Relaxed surfaces of Sc5As3 (Pnma)

Miller indices refer to the conventional cell with roughly a = 10.7 Å, b = 8.1 Å, c = 7.2 Å. A slab's termination, or an adsorbate's site, needn't be the most stable one. Unless it was free, the lattice is the bulk crystal's, which may come from another functional.

A (011) slab (24 As and 40 Sc atoms), relaxed in r2SCAN+rVV10:
64
Lattice="10.7064 0 0 0 10.8669 0 0 0 24.9098" pbc="T T F"
As 3.497 3.884 7.564
As 1.856 9.318 7.564
Sc 2.275 1.168 7.709
Sc 3.078 6.602 7.709
As 10.503 1.904 7.88
As 5.556 7.338 7.88
Sc 5.323 2.008 8.151
Sc 0.03 7.442 8.151
Sc 0.8 4.314 8.305
Sc 4.553 9.748 8.305
Sc 6.017 4.919 8.911
Sc 10.042 10.352 8.911
Sc 8.535 2.827 9.333
Sc 7.525 8.261 9.333
As 7.142 0.243 9.381
As 8.918 5.676 9.381
As 3.511 1.036 10.129
As 1.842 6.469 10.129
Sc 3.113 3.866 10.317
Sc 2.24 9.3 10.317
Sc 0.738 1.868 10.522
Sc 4.616 7.301 10.522
Sc 6.078 2.415 11.086
Sc 9.981 7.849 11.086
Sc 0.055 4.704 11.261
Sc 5.298 10.138 11.261
As 5.168 4.923 11.549
As 0.185 10.357 11.549
Sc 7.729 5.377 11.91
Sc 8.331 10.811 11.91
As 8.872 2.779 12.045
As 7.188 8.213 12.045
As 1.835 3.29 12.865
As 3.519 8.723 12.865
Sc 2.978 0.692 12.999
Sc 2.375 6.125 12.999
As 5.538 1.146 13.361
As 10.521 6.579 13.361
Sc 10.651 1.365 13.649
Sc 5.408 6.798 13.649
Sc 4.628 3.654 13.824
Sc 0.725 9.087 13.824
Sc 9.969 4.201 14.388
Sc 6.091 9.634 14.388
Sc 7.594 2.203 14.593
Sc 8.466 7.636 14.593
As 7.195 5.033 14.781
As 8.864 10.467 14.781
As 1.789 0.393 15.528
As 3.565 5.826 15.528
Sc 2.172 3.242 15.577
Sc 3.182 8.675 15.577
Sc 4.689 1.15 15.999
Sc 0.664 6.583 15.999
Sc 9.906 1.755 16.605
Sc 6.153 7.188 16.605
Sc 5.383 4.061 16.758
Sc 10.676 9.494 16.758
As 0.203 4.165 17.03
As 5.15 9.598 17.03
Sc 8.431 4.901 17.201
Sc 7.628 10.334 17.201
As 7.209 2.185 17.346
As 8.85 7.618 17.346

A (121) slab (48 As and 80 Sc atoms), relaxed in r2SCAN+rVV10:
128
Lattice="12.9138 0 0 4.839 14.4672 0 0 0 28.5124" pbc="T T F"
Sc 15.452 12.798 7.439
Sc 9.896 1.253 7.637
Sc 8.841 12.993 7.711
Sc 12.08 13.445 8.26
Sc 3.299 6.162 8.409
Sc 16.023 9.742 8.396
As 7.816 10.644 8.428
Sc 10.746 10.616 8.371
As 11.711 3.107 8.548
As 2.241 0.462 8.691
Sc 1.706 3.12 8.746
As 13.516 11.12 8.743
As 5.137 7.978 8.77
As 4.464 3.887 8.944
Sc 8.085 7.865 9.129
As 10.719 8.144 9.143
Sc 12.506 0.546 9.23
As 7.812 1.331 9.313
Sc 4.681 1.171 9.489
Sc 11.009 5.577 9.484
Sc 13.333 8.418 9.578
As 4.157 12.231 9.633
As 8.257 5.209 9.652
As 14.079 5.737 9.968
As 10.121 12.943 10.144
Sc 14.641 13.894 10.113
Sc 6.976 12.759 10.312
Sc 5.667 9.944 10.465
Sc 9.732 2.764 10.586
Sc 6.587 3.336 10.653
Sc 5.759 6.182 10.698
Sc 8.975 10.478 10.835
Sc 3.105 7.903 10.899
Sc 15.201 10.763 11.032
Sc 12.81 3.489 11.095
Sc 3.135 4.159 11.338
Sc 12.026 11.308 11.3
Sc 1.9 1.32 11.404
Sc 7.107 0.186 11.645
As 11.603 1.105 11.801
As 7.597 8.299 11.827
Sc 10.798 8.107 11.952
As 4.666 1.83 12.162
As 11.062 5.365 12.158
As 13.538 8.913 12.274
Sc 8.431 5.629 12.386
As 13.855 12.826 12.397
Sc 17.116 12.845 12.389
As 3.934 6.206 12.791
Sc 13.531 6.151 12.772
Sc 9.297 13.432 12.758
As 4.221 10.086 12.899
As 6.672 13.626 12.902
As 8.214 2.788 12.987
Sc 6.999 10.943 13.042
As 10.159 10.729 13.313
As 1.277 3.388 13.466
Sc 5.813 4.373 13.467
Sc 9.691 0.463 13.811
Sc 11.009 3.229 13.795
Sc 5.735 7.804 13.839
Sc 12.98 0.971 14.195
Sc 15.496 8.236 14.162
Sc 14.72 11.138 14.218
Sc 8.81 8.542 14.317
Sc 11.909 12.842 14.295
Sc 6.294 1.277 14.35
Sc 3.142 1.708 14.674
Sc 10.781 6.283 14.718
Sc 12.099 9.05 14.701
Sc 3.063 5.14 15.045
As 7.6 6.125 15.047
As 16.47 13.251 15.199
As 13.577 6.725 15.526
Sc 6.716 13.037 15.47
As 7.043 10.354 15.61
As 9.494 13.895 15.613
As 4.943 3.307 15.722
Sc 8.259 3.362 15.741
Sc 4.418 10.548 15.754
Sc 13.359 3.884 16.126
Sc 9.513 11.135 16.124
As 12.774 11.154 16.116
As 8.252 0.599 16.239
As 10.728 4.148 16.354
As 4.211 7.683 16.351
Sc 10.992 1.406 16.56
As 1.28 1.214 16.685
As 10.187 8.408 16.711
Sc 14.683 9.327 16.868
Sc 6.977 8.193 17.108
Sc 5.742 5.354 17.174
Sc 14.603 12.673 17.212
Sc 8.98 6.024 17.418
Sc 11.428 13.217 17.481
Sc 5.771 1.61 17.613
Sc 4.74 13.502 17.677
Sc 3.117 3.331 17.814
Sc 2.289 6.177 17.859
Sc 12.058 6.749 17.926
Sc 8.049 14.036 18.047
Sc 6.74 11.221 18.2
Sc 11.988 10.086 18.4
As 16.508 11.037 18.368
As 7.711 3.776 18.544
Sc 8.457 1.095 18.934
As 13.533 4.304 18.86
As 9.559 11.749 18.879
Sc 10.781 3.936 19.029
Sc 4.195 8.342 19.024
As 13.978 8.182 19.199
Sc 9.284 8.967 19.283
As 11.072 1.369 19.369
Sc 0.792 1.648 19.383
As 4.412 5.626 19.568
As 3.74 1.535 19.743
Sc 7.171 6.393 19.766
As 6.635 9.051 19.822
As 13.113 12.86 19.769
As 10.079 6.406 19.965
Sc 5.577 3.351 20.103
As 5.899 13.336 20.085
Sc 15.884 13.364 20.141
Sc 10.606 14.238 20.116
Sc 14.549 10.535 20.252
Sc 4.875 10.987 20.801
Sc 11.895 8.26 20.875
Sc 11.177 11.182 21.074

A (111) slab (36 As and 60 Sc atoms), relaxed in r2SCAN+rVV10 with the first 36 atoms held:
96
Lattice="10.8669 0 0 4.7979 11.9894 0 0 0 29.1562" pbc="T T F"
As 11.345 1.794 11.876
As 9.872 5.429 12.015
Sc 7.041 4.998 12.069
Sc 6.034 8.224 12.269
Sc 3.561 6.194 12.905
Sc 13.422 9.42 13.105
As 10.591 8.989 13.159
As 4.319 0.634 13.297
Sc 7.988 10.258 13.527
Sc 9.49 0.641 13.632
As 7.586 2.688 13.768
Sc 11.608 6.494 13.914
As 5.158 10.471 13.905
Sc 11.468 11.641 13.991
Sc 1.808 1.304 14.104
Sc 4.712 3.135 14.063
As 5.912 6.221 14.107
Sc 8.424 7.268 14.166
Sc 10.146 3.666 14.33
As 2.153 4.169 14.514
As 13.512 7.82 15.478
Sc 5.519 8.323 15.662
Sc 7.241 4.721 15.827
As 9.753 5.769 15.885
Sc 10.952 8.855 15.93
Sc 13.857 10.685 15.888
Sc 4.197 0.348 16.001
As 10.507 1.519 16.087
Sc 4.057 5.496 16.078
As 8.079 9.302 16.225
Sc 6.175 11.348 16.36
Sc 7.677 1.732 16.465
As 11.345 11.355 16.695
As 5.074 3 16.833
Sc 2.243 2.569 16.887
Sc 12.103 5.796 17.087
Sc 10.534 10.806 7.613
Sc 8.319 8.791 8.345
As 8.997 3.157 8.386
Sc 7.295 11.667 8.359
As 15.294 11.459 8.457
Sc 3.433 3.122 8.759
Sc 8.02 0.767 8.907
As 12.442 4.983 9.026
As 5.171 1.025 9.08
Sc 11.368 2.187 9.133
As 10.798 8.542 9.096
Sc 5.502 9.041 9.104
Sc 6.582 3.809 9.214
Sc 9.788 5.48 9.284
Sc 13.197 9.858 9.348
As 6.984 6.625 9.615
Sc 4.159 5.973 9.682
As 7.464 10.225 10.695
Sc 10.292 10.74 10.769
Sc 12.092 7.13 10.95
As 3.694 8.241 10.997
Sc 3.008 1.144 11.06
Sc 8.994 2.834 11.178
Sc 4.909 11.266 11.171
As 4.432 3.905 11.326
Sc 8.922 7.897 11.268
As 12.852 11.707 11.458
Sc 6.183 1.803 11.555
Sc 12.474 4.155 11.669
Sc 9.621 3.791 17.746
Sc 8.666 7.012 17.926
As 5.812 6.544 17.975
As 4.34 10.185 18.115
Sc 3.199 7.832 18.311
Sc 9.472 10.203 18.424
As 2.808 0.314 18.568
As 11.258 8.102 18.659
Sc 10.758 0.718 18.844
Sc 6.677 9.158 18.824
Sc 6.802 4.012 18.91
Sc 12.664 10.815 18.902
As 11.955 3.769 18.995
Sc 3.614 4.869 19.049
As 8.224 1.693 19.221
Sc 5.334 1.254 19.258
As 8.741 5.444 20.262
Sc 11.499 6.023 20.309
Sc 2.431 2.251 20.682
Sc 5.896 6.499 20.735
Sc 9.951 3.055 20.827
As 4.908 3.386 20.806
Sc 9.116 8.22 20.76
Sc 4.302 9.808 20.853
As 10.534 11.007 20.893
As 3.244 7.023 20.964
Sc 7.71 11.21 21.076
Sc 12.256 8.894 21.231
Sc 8.453 0.209 21.462
As 0.34 0.656 21.565
As 6.687 8.854 21.6

A (121) slab (48 As and 80 Sc atoms), relaxed in r2SCAN+rVV10:
128
Lattice="12.9138 0 0 4.839 14.4672 0 0 0 28.4281" pbc="T T F"
Sc 9.941 1.316 7.6
Sc 8.826 12.996 7.676
Sc 6.386 5.534 7.787
Sc 11.964 13.394 8.198
Sc 3.159 6.243 8.41
Sc 16.039 9.856 8.369
As 7.805 10.649 8.407
Sc 10.728 10.583 8.381
As 11.722 3.074 8.512
As 5.237 7.878 8.582
As 2.255 0.472 8.654
Sc 1.69 3.12 8.706
As 4.523 3.966 8.843
As 13.469 11.129 8.782
As 10.778 8.091 9.042
Sc 8.133 7.939 9.079
As 7.876 1.274 9.22
Sc 12.537 0.532 9.259
Sc 4.726 1.157 9.388
Sc 11.113 5.569 9.442
Sc 13.358 8.445 9.525
As 8.245 5.21 9.563
As 4.203 12.222 9.644
Sc 14.681 13.663 9.834
As 14.03 5.716 9.967
As 10.122 12.933 10.124
Sc 6.94 12.75 10.264
Sc 5.66 9.907 10.406
Sc 9.757 2.707 10.54
Sc 6.614 3.323 10.635
Sc 5.725 6.231 10.782
Sc 3.129 7.927 10.848
Sc 8.948 10.49 10.825
Sc 15.229 10.73 11.011
Sc 12.808 3.464 11.07
Sc 3.142 4.184 11.279
Sc 12.042 11.293 11.277
Sc 1.94 1.335 11.358
Sc 7.134 0.18 11.559
As 11.608 1.092 11.778
As 7.598 8.287 11.789
Sc 10.782 8.096 11.87
As 4.681 1.821 12.073
As 11.05 5.356 12.105
As 13.54 8.902 12.24
Sc 8.433 5.615 12.344
As 13.904 12.85 12.294
Sc 17.099 12.84 12.36
Sc 9.307 13.436 12.721
Sc 13.517 6.134 12.76
As 3.873 6.221 12.789
As 6.675 13.619 12.847
As 8.24 2.77 12.925
As 4.223 10.083 12.887
Sc 6.983 10.931 13.01
As 10.157 10.733 13.278
As 1.277 3.393 13.431
Sc 5.806 4.39 13.394
Sc 9.704 0.457 13.787
Sc 11.024 3.234 13.759
Sc 5.718 7.795 13.814
Sc 12.987 0.976 14.152
Sc 15.48 8.232 14.154
Sc 14.681 11.14 14.186
Sc 11.948 12.84 14.242
Sc 6.31 1.281 14.274
Sc 8.803 8.537 14.276
Sc 3.158 1.718 14.614
Sc 12.086 9.056 14.641
Sc 10.767 6.279 14.669
Sc 3.071 5.123 15.035
As 7.599 6.12 14.998
As 16.472 13.247 15.151
Sc 6.732 13.049 15.418
As 13.55 6.743 15.504
As 9.492 13.898 15.541
As 5.004 3.292 15.639
As 7.041 10.362 15.581
Sc 8.273 3.379 15.668
Sc 4.409 10.544 15.707
Sc 13.357 3.898 16.084
Sc 9.53 11.141 16.068
As 12.725 11.13 16.134
As 8.25 0.611 16.188
As 10.74 4.157 16.323
As 4.196 7.692 16.355
As 1.279 1.225 16.639
Sc 11.008 1.417 16.558
As 10.182 8.421 16.65
Sc 14.656 9.333 16.869
Sc 5.735 5.329 17.149
Sc 6.936 8.178 17.07
Sc 14.587 12.687 17.151
Sc 8.982 6.049 17.358
Sc 11.4 13.25 17.417
Sc 5.747 1.586 17.58
Sc 3.151 3.282 17.646
Sc 4.767 13.49 17.603
Sc 2.263 6.19 17.793
Sc 12.033 6.806 17.888
Sc 8.055 14.073 18.022
Sc 6.775 11.23 18.164
As 16.507 11.047 18.304
As 7.76 3.796 18.461
Sc 11.948 10.317 18.594
As 9.513 11.758 18.784
Sc 8.432 1.068 18.903
As 13.545 4.303 18.866
Sc 10.677 3.944 18.986
Sc 4.15 8.356 19.04
As 13.914 8.239 19.208
Sc 9.254 8.981 19.169
Sc 0.743 1.574 19.349
As 11.012 1.422 19.386
As 4.354 5.547 19.585
As 13.16 12.851 19.646
Sc 7.186 6.393 19.722
As 3.64 1.635 19.846
As 6.621 9.041 19.774
As 10.068 6.439 19.916
Sc 5.718 3.27 20.018
As 5.91 13.331 20.021
Sc 15.901 13.397 20.047
Sc 10.591 14.124 20.059
Sc 14.665 10.586 20.23
Sc 2.49 3.979 20.641
Sc 11.849 8.197 20.828
Sc 4.889 10.984 20.752

A (111) slab (36 As and 60 Sc atoms), relaxed in r2SCAN+rVV10:
96
Lattice="10.8669 0 0 4.7979 11.9894 0 0 0 28.3921" pbc="T T F"
As 7.529 10.185 7.56
Sc 3.178 1.018 7.729
As 3.726 8.293 7.736
Sc 12.05 7.414 7.818
Sc 10.338 10.717 7.849
Sc 8.908 7.906 7.957
Sc 4.889 10.956 7.984
As 4.306 3.792 8.105
As 0.676 1.526 8.233
Sc 6.177 1.797 8.225
Sc 9.178 2.659 8.188
As 12.868 11.782 8.247
Sc 12.384 4.004 8.732
As 9.857 5.333 8.732
Sc 6.959 4.803 8.89
Sc 6.034 8.251 9.032
Sc 3.588 6.151 9.418
As 10.595 8.954 9.934
Sc 13.435 9.407 9.924
As 4.324 0.577 10.045
Sc 9.558 0.623 10.382
Sc 7.996 10.198 10.38
As 7.546 2.648 10.592
Sc 11.649 6.511 10.668
As 5.173 10.438 10.707
Sc 1.762 1.319 10.806
Sc 4.677 3.081 10.845
As 5.847 6.179 10.844
Sc 11.491 11.692 10.801
Sc 8.407 7.181 10.863
Sc 10.069 3.709 11.188
As 2.115 4.152 11.361
As 13.505 7.827 12.305
Sc 5.55 8.292 12.446
Sc 7.231 4.742 12.604
As 9.767 5.846 12.679
Sc 10.942 8.823 12.727
Sc 13.864 10.69 12.69
Sc 4.191 0.356 12.783
Sc 4.047 5.512 12.847
As 10.505 1.503 12.865
As 8.085 9.288 13.027
Sc 6.175 11.346 13.151
Sc 7.673 1.741 13.273
As 11.336 11.348 13.483
As 5.063 3.011 13.635
Sc 2.251 2.54 13.668
Sc 12.113 5.765 13.885
Sc 9.621 3.796 14.507
Sc 8.616 7.021 14.724
As 5.804 6.55 14.757
As 4.328 10.202 14.909
Sc 3.194 7.819 15.119
Sc 9.49 10.204 15.241
As 2.782 0.273 15.365
Sc 6.82 4.049 15.545
As 11.229 8.058 15.527
Sc 6.676 9.205 15.609
Sc 10.791 0.737 15.665
As 11.967 3.715 15.713
Sc 12.667 10.861 15.702
Sc 3.636 4.819 15.788
Sc 5.317 1.269 15.946
As 8.229 1.734 16.087
As 8.752 5.409 17.031
Sc 11.664 5.852 17.204
Sc 2.46 2.38 17.529
As 5.02 3.381 17.548
Sc 6.19 6.479 17.547
Sc 9.105 8.241 17.586
Sc 4.174 9.858 17.591
Sc 10.084 3.05 17.724
As 10.492 11.112 17.685
As 3.321 6.912 17.8
Sc 12.175 8.937 18.01
Sc 7.669 11.352 18.012
As 6.543 8.984 18.347
Sc 8.298 0.154 18.469
As 0.272 0.606 18.458
Sc 7.279 3.41 18.974
Sc 4.833 1.31 19.36
Sc 3.908 4.757 19.502
As 11.877 4.227 19.66
Sc 9.35 5.557 19.66
As 13.663 9.768 20.145
Sc 12.555 6.902 20.204
Sc 4.689 7.763 20.167
As 10.191 8.035 20.159
As 6.561 5.769 20.287
Sc 1.959 1.654 20.435
Sc 10.776 10.594 20.408
Sc 5.327 10.833 20.543
Sc 9.683 2.147 20.574
As 7.141 1.268 20.656
Sc 7.689 8.542 20.663
As 8.136 11.365 20.833

A (221) slab (48 As and 80 Sc atoms), relaxed in r2SCAN+rVV10:
128
Lattice="13.438 0 0 4.9078 15.8245 0 0 0 26.491" pbc="T T F"
As 4.053 6.416 7.43
Sc 13.43 13.921 7.527
As 10.834 13.07 7.695
As 8.214 5.001 7.812
As 6.997 9.097 8.234
Sc 9.051 10.894 8.175
As 4.559 1.236 8.287
Sc 4.003 3.919 8.299
As 8.54 0.741 8.385
Sc 6.865 2.788 8.394
Sc 12.82 10.956 8.369
Sc 4.325 8.916 8.524
Sc 10.028 2.992 8.598
As 10.942 9.18 8.572
Sc 5.164 14.774 8.564
Sc 15.763 12.06 8.701
Sc 1.903 1.467 8.829
Sc 9.243 7.267 8.811
Sc 13.26 4.069 8.919
Sc 5.949 11.646 8.922
Sc 8.423 14.274 8.918
Sc 6.143 6.378 9.026
Sc 2.272 6.572 9.335
As 14.98 9.407 9.348
As 12.557 1.483 9.39
Sc 11.337 15.34 9.535
Sc 15.372 15.34 9.734
Sc 12.725 7.674 9.758
As 11.202 5.301 9.998
As 2.136 3.914 10.115
As 13.656 13.139 10.167
Sc 10.981 12.398 10.295
As 17.514 13.209 10.343
As 5.812 4.112 10.581
Sc 8.52 4.723 10.562
As 8.304 11.866 10.602
Sc 4.152 1.707 10.999
Sc 8.332 1.769 11.041
Sc 6.798 9.471 11.016
As 7.023 15.627 11.018
As 4.514 7.711 11.12
Sc 3.917 10.578 11.151
As 8.465 7.421 11.381
Sc 10.265 9.498 11.351
Sc 11.144 2.878 11.491
Sc 13.456 10.739 11.542
Sc 13.794 5.504 11.578
Sc 17.771 15.628 11.682
Sc 0.899 2.405 11.875
Sc 15.288 8.096 11.859
Sc 3.58 5.07 12.033
Sc 6.158 13.028 11.974
Sc 9.398 14.259 11.955
As 6.249 0.495 12.074
Sc 15.687 13.161 12.26
As 10.215 0.248 12.398
As 12.559 8.107 12.447
Sc 6.423 6.118 12.584
Sc 10.488 6.19 12.62
Sc 12.793 14.299 12.59
As 11.34 11.879 12.952
Sc 6.083 3.141 13.139
As 8.791 3.855 13.09
As 15.559 10.561 13.097
As 12.603 3.965 13.394
As 5.933 10.671 13.401
Sc 8.64 11.385 13.352
As 3.383 2.647 13.539
Sc 1.93 0.227 13.901
Sc 4.235 8.336 13.871
Sc 8.301 8.408 13.907
As 2.165 6.419 14.044
As 4.508 14.278 14.093
Sc 12.475 1.365 14.231
As 8.474 14.031 14.417
Sc 5.325 0.267 14.536
Sc 8.565 1.498 14.517
Sc 11.143 9.456 14.458
Sc 12.874 6.43 14.632
Sc 13.825 12.121 14.616
Sc 15.298 14.723 14.809
Sc 1.268 3.787 14.949
Sc 14.367 9.022 14.913
Sc 17.017 11.648 15
Sc 4.459 5.028 15.14
As 6.259 7.105 15.11
Sc 10.806 3.949 15.34
As 10.209 6.816 15.371
Sc 6.391 12.757 15.45
Sc 7.926 5.055 15.475
Sc 10.571 12.82 15.492
As 12.609 14.723 15.473
As 6.419 2.66 15.889
Sc 6.203 9.804 15.929
As 8.912 10.414 15.91
As 10.648 1.317 16.148
Sc 3.742 2.128 16.196
As 1.068 1.387 16.324
As 12.587 10.612 16.376
As 3.522 9.225 16.493
Sc 15.436 6.852 16.733
Sc 17.698 15.011 16.757
Sc 8.294 15.011 16.956
As 13.181 5.119 17.143
As 15.604 13.043 17.101
Sc 12.451 7.955 17.156
Sc 8.58 8.148 17.465
Sc 6.3 0.252 17.573
Sc 8.774 2.88 17.569
Sc 14.902 10.457 17.572
Sc 5.48 7.26 17.68
Sc 12.82 13.059 17.662
Sc 12.398 2.466 17.79
As 3.782 5.346 17.919
Sc 4.696 11.534 17.893
Sc 14.467 15.577 17.927
Sc 10.398 5.61 17.967
Sc 1.904 3.57 18.122
Sc 7.858 11.739 18.097
As 6.184 13.785 18.106
Sc 10.721 10.607 18.192
As 10.165 13.29 18.204
Sc 5.673 3.632 18.316
As 7.726 5.429 18.257
As 6.51 9.525 18.679
As 3.889 1.456 18.795
Sc 1.294 0.605 18.964
As 10.67 8.11 19.061

A (211) slab (36 As and 60 Sc atoms), relaxed in r2SCAN+rVV10:
96
Lattice="10.8669 0 0 -1.2711 15.202 0 0 0 26.3855" pbc="T T F"
Sc 7.844 2.626 7.794
As 8.958 5.022 7.824
As 5.196 2.812 7.937
Sc 5.847 12.277 8.058
As 8.44 12.887 8.195
Sc 0.499 4.057 8.332
Sc 3.532 4.938 8.293
As 3.945 10.105 8.288
Sc 2.8 12.594 8.343
Sc 1.462 9.261 8.358
As 1.32 14.795 8.618
Sc 6.588 5.433 8.947
Sc 5.474 0.133 8.975
As 1.534 6.648 9.063
Sc 10.813 0.382 9.157
Sc -0.102 12.521 9.392
Sc 2.937 2.173 9.503
Sc 9.663 6.945 9.525
Sc 8.207 10.45 9.477
As 8.04 0.875 9.802
Sc 4.12 7.619 9.854
As 7.021 7.979 10.19
As -0.233 9.884 10.307
Sc 9.011 3.84 10.44
Sc 6.155 2.845 10.527
Sc 5.492 10.411 10.489
As 4.484 13.006 10.531
As 0.512 2.583 10.618
Sc 7.34 13.362 10.644
Sc 2.313 10.931 10.833
As 4.459 5.022 10.928
Sc 1.581 4.932 11.309
Sc 1.912 13.966 11.303
Sc 1.213 8.05 11.629
As 4.269 1.177 11.662
As -0.944 14.084 11.681
Sc 7.049 5.72 12.007
Sc 9.514 1.05 12.095
As 9.877 6.047 12.12
As 3.713 9.024 12.066
Sc 8.885 8.656 12.174
Sc 5.371 15.198 12.196
As 7.471 11.091 12.352
Sc -0.527 11.471 12.509
Sc 1.783 1.552 12.719
As 7.606 2.99 12.894
Sc 3.543 6.517 13.147
Sc 4.86 11.944 13.086
Sc 6.053 8.685 13.238
Sc 4.736 3.258 13.299
As 1.989 12.212 13.491
Sc 7.813 13.65 13.667
Sc 10.123 3.731 13.877
As 2.125 4.111 14.033
Sc 4.225 0.004 14.19
Sc 0.71 6.546 14.211
As 5.883 6.178 14.32
As -0.281 9.155 14.266
Sc 0.081 14.152 14.291
Sc 2.547 9.482 14.379
As 10.54 1.118 14.705
As 5.326 14.025 14.723
Sc 8.383 7.152 14.756
Sc 7.684 1.236 15.082
Sc 8.014 10.27 15.076
As 5.136 10.18 15.457
Sc 7.283 4.271 15.553
Sc 2.256 1.839 15.742
As 9.083 12.619 15.768
As 5.112 2.196 15.854
Sc 4.104 4.791 15.897
Sc 0.585 11.362 15.946
Sc 3.44 12.357 15.858
As 9.829 5.318 16.079
As 2.575 7.223 16.196
Sc 5.476 7.583 16.531
As 1.555 14.327 16.584
Sc 1.389 4.752 16.909
Sc -0.067 8.257 16.86
Sc 6.659 13.029 16.882
Sc 9.698 2.681 16.993
Sc -1.218 14.82 17.228
As 8.062 8.554 17.322
Sc 3.008 9.769 17.439
Sc 4.122 15.069 17.41
As 8.276 0.407 17.767
Sc 6.796 2.608 18.043
Sc 8.134 5.941 18.027
As 5.651 5.097 18.098
Sc 6.064 10.264 18.093
Sc 9.097 11.145 18.053
As 1.156 2.315 18.19
Sc 3.749 2.925 18.328
As 4.4 12.39 18.448
As 0.638 10.18 18.562
Sc 1.752 12.575 18.591

A (101) slab (24 As and 40 Sc atoms), relaxed in r2SCAN+rVV10 with the first 24 atoms held:
64
Lattice="8.121 0 0 0 12.9138 0 0 0 26.0192" pbc="T T F"
Sc 6.091 0.084 10.958
Sc 2.03 6.609 11.005
Sc 6.091 6.304 11.309
Sc 2.03 12.83 11.355
Sc 6.091 3.136 11.826
As 4.136 8.243 11.811
As 8.045 8.243 11.811
Sc 2.03 3.219 12.01
As 4.136 1.276 12.568
As 8.045 1.276 12.568
Sc 4.492 11.031 12.583
Sc 7.689 11.031 12.583
Sc 0.432 5.84 13.436
Sc 3.629 5.84 13.436
As 2.03 11.07 13.536
As 6.091 4.942 13.758
Sc 6.091 8.253 13.813
Sc 2.03 8.454 13.821
Sc 6.091 0.423 14.478
Sc 2.03 0.624 14.487
As 2.03 3.935 14.542
As 6.091 10.72 14.764
Sc 4.492 3.036 14.863
Sc 7.689 3.036 14.863
As 2.03 2.282 7.449
As 6.091 9.041 7.638
Sc 0.445 9.913 7.555
Sc 3.615 9.913 7.555
Sc 6.091 12.131 7.927
Sc 2.03 12.539 7.947
As 2.03 7.741 8.277
Sc 2.03 4.709 8.48
As 6.091 1.77 8.804
Sc 6.091 4.378 8.755
Sc 4.537 7.154 8.981
Sc 7.645 7.154 8.981
Sc 0.465 1.935 9.58
Sc 3.596 1.935 9.58
As 0.067 11.613 9.738
As 3.993 11.613 9.738
Sc 6.091 9.675 10.303
Sc 2.03 9.734 10.382
As 0.101 4.673 10.459
As 3.96 4.673 10.459
As 0.071 7.637 15.697
As 3.99 7.637 15.697
Sc 0.438 10.744 15.671
Sc 3.623 10.744 15.671
Sc 6.091 5.718 16.26
Sc 2.03 5.741 16.424
As 0.041 0.65 16.518
As 4.019 0.65 16.518
Sc 6.091 8.922 17.026
Sc 2.03 2.603 17.144
Sc 6.091 2.399 17.407
Sc 2.03 8.836 17.373
As 4.118 4.288 17.623
As 8.064 4.288 17.623
Sc 6.091 11.894 17.627
Sc 2.03 12.028 17.908
As 4.102 10.196 18.418
As 8.079 10.196 18.418
Sc 4.203 6.877 18.45
Sc 7.978 6.877 18.45
